Relaxed structures from a DFT study of Al on Hf's site next to Si on Hf's site in HfO2 (P21/c)

They can include metastable forms, forms that only their symmetry keeps from distorting, and reference structures, such as a clean host or a free molecule. Many lattices were held, and may come from another functional. Learned potentials proposed many of the starting structures, and made any amorphous part.

A supercell with the defect (1 Al, 46 Hf, 96 O and 1 Si atoms, charge -1), relaxed in r2SCAN:
144
Lattice="-4.2489 10.3633 -5.2169 4.2489 10.3633 5.2169 11.0918 -5.1816 -5.2374" pbc="T T T"
Al 7.835 5.211 -8.665
O 6.309 6.416 -8.144
O 6.724 3.859 -7.716
O 6.655 8.994 -7.714
O 8.511 0.9 -7.055
O 3.412 6.095 -7.072
O 8.483 5.997 -7.033
O 8.5 11.252 -7.025
Hf 5.127 4.971 -6.794
Hf 5.105 10.128 -6.754
Hf 7.336 7.519 -6.377
Hf 7.324 2.36 -6.316
Hf 2.193 7.537 -6.295
O 9.024 8.632 -6.05
O 8.977 -1.668 -6.018
O 3.925 3.496 -6.024
O 9.013 3.477 -5.983
O -1.213 8.662 -5.999
O 3.888 8.661 -6.009
O 10.847 1.345 -5.372
O 5.743 6.457 -5.403
O 5.756 11.647 -5.372
O 10.859 11.689 -5.366
O 5.745 1.252 -5.339
O 0.608 6.424 -5.345
O 10.831 6.454 -5.346
O 0.597 11.605 -5.328
O 11.234 -1.077 -5.056
O 6.226 3.932 -5.108
O 1.102 9.102 -5.107
O 6.22 9.117 -5.126
O 8.061 1.698 -4.413
O 2.941 6.873 -4.42
O 8.04 6.897 -4.435
O 2.923 12.087 -4.435
O 8.084 12.112 -4.439
O -2.181 11.81 -4.33
Hf 9.87 -2.371 -4.206
Hf 4.659 2.799 -4.15
Hf 4.652 7.979 -4.154
Hf 4.657 13.177 -4.167
Hf 9.83 13.26 -4.166
Hf 9.779 2.806 -4.14
Hf -0.484 8.005 -4.109
Hf 9.764 7.985 -4.149
Hf -0.499 13.124 -4.055
Hf 6.898 0.191 -3.7
Hf 11.974 0.252 -3.722
Hf 1.703 5.346 -3.699
Hf 6.871 5.396 -3.712
Hf 12.007 5.407 -3.704
Hf 1.76 10.574 -3.7
Hf 6.893 10.604 -3.749
Hf 11.986 10.59 -3.696
Hf 6.894 15.787 -3.724
O 8.589 -0.931 -3.402
O 3.44 4.255 -3.378
O 8.575 4.306 -3.406
O 3.471 9.485 -3.431
O 8.585 9.49 -3.436
O 8.568 14.639 -3.394
O 3.439 14.661 -3.436
O -1.695 9.408 -3.328
O 5.316 11.695 -2.791
O 5.291 1.316 -2.723
O 10.426 1.328 -2.738
O 5.259 6.462 -2.734
O 10.421 6.514 -2.732
O 0.196 6.551 -2.729
O 0.187 11.687 -2.703
O 10.414 11.72 -2.737
O 5.312 16.88 -2.74
O 0.595 3.91 -2.631
O 5.774 -1.339 -2.485
O 5.768 3.833 -2.49
O 10.901 3.856 -2.508
O 5.788 9.007 -2.518
O 10.88 9.034 -2.505
O 0.688 9.052 -2.496
O 0.668 14.207 -2.502
O 5.778 14.219 -2.544
O 7.621 0.868 -1.813
O 2.471 6.003 -1.778
O 7.618 6.076 -1.828
O 12.774 6.097 -1.845
O 7.628 11.248 -1.847
O 2.518 11.254 -1.83
O 2.498 16.45 -1.849
O 2.376 0.864 -1.732
Hf 4.234 10.15 -1.553
Hf 4.217 15.328 -1.55
Hf 4.223 -0.236 -1.516
Hf -0.848 4.924 -1.529
Hf 4.144 4.913 -1.533
Hf 9.338 4.976 -1.538
Hf -0.888 10.129 -1.496
Hf 9.331 10.154 -1.541
Hf -0.893 15.343 -1.512
Hf 6.428 2.353 -1.102
Hf 11.612 2.413 -1.094
Hf 6.42 7.544 -1.103
Hf 1.32 7.565 -1.097
Hf 11.572 7.566 -1.101
Hf 1.33 12.739 -1.076
Hf 6.459 12.758 -1.142
Hf 1.34 17.928 -1.096
O 8.12 3.489 -0.814
O 13.325 3.526 -0.818
O 3.05 8.654 -0.812
O 8.129 8.669 -0.796
O 3.023 13.862 -0.808
Si 1.689 1.92 -0.656
O 2.76 3.218 -0.722
O 0.05 1.648 -0.544
O 4.921 11.642 -0.234
O 4.865 6.41 -0.142
O 9.989 6.457 -0.12
O 5.379 14.283 0.04
O 5.192 3.885 0.09
O 10.47 3.946 0.084
O 0.263 9.126 0.119
O 5.348 9.111 0.107
O 10.458 9.099 0.118
O 0.219 14.321 0.108
O 0.242 19.754 0.224
O 12.391 6.835 0.726
O 2.089 6.891 0.788
O 7.171 6.893 0.786
O 2.054 12.082 0.769
O 7.204 12.069 0.771
O 2.078 17.246 0.777
Hf 3.774 8.006 1.096
Hf 8.88 8.003 1.082
Hf 3.807 13.177 1.087
Hf 5.974 5.392 1.496
Hf 5.974 10.609 1.464
O 2.58 4.27 1.826
O 2.581 9.448 1.835
O 7.697 9.494 1.847
O 2.518 14.608 1.823
O 4.318 11.521 2.194
O 4.426 6.498 2.475
O 4.928 9.009 2.739
Hf 3.46 10.272 3.679
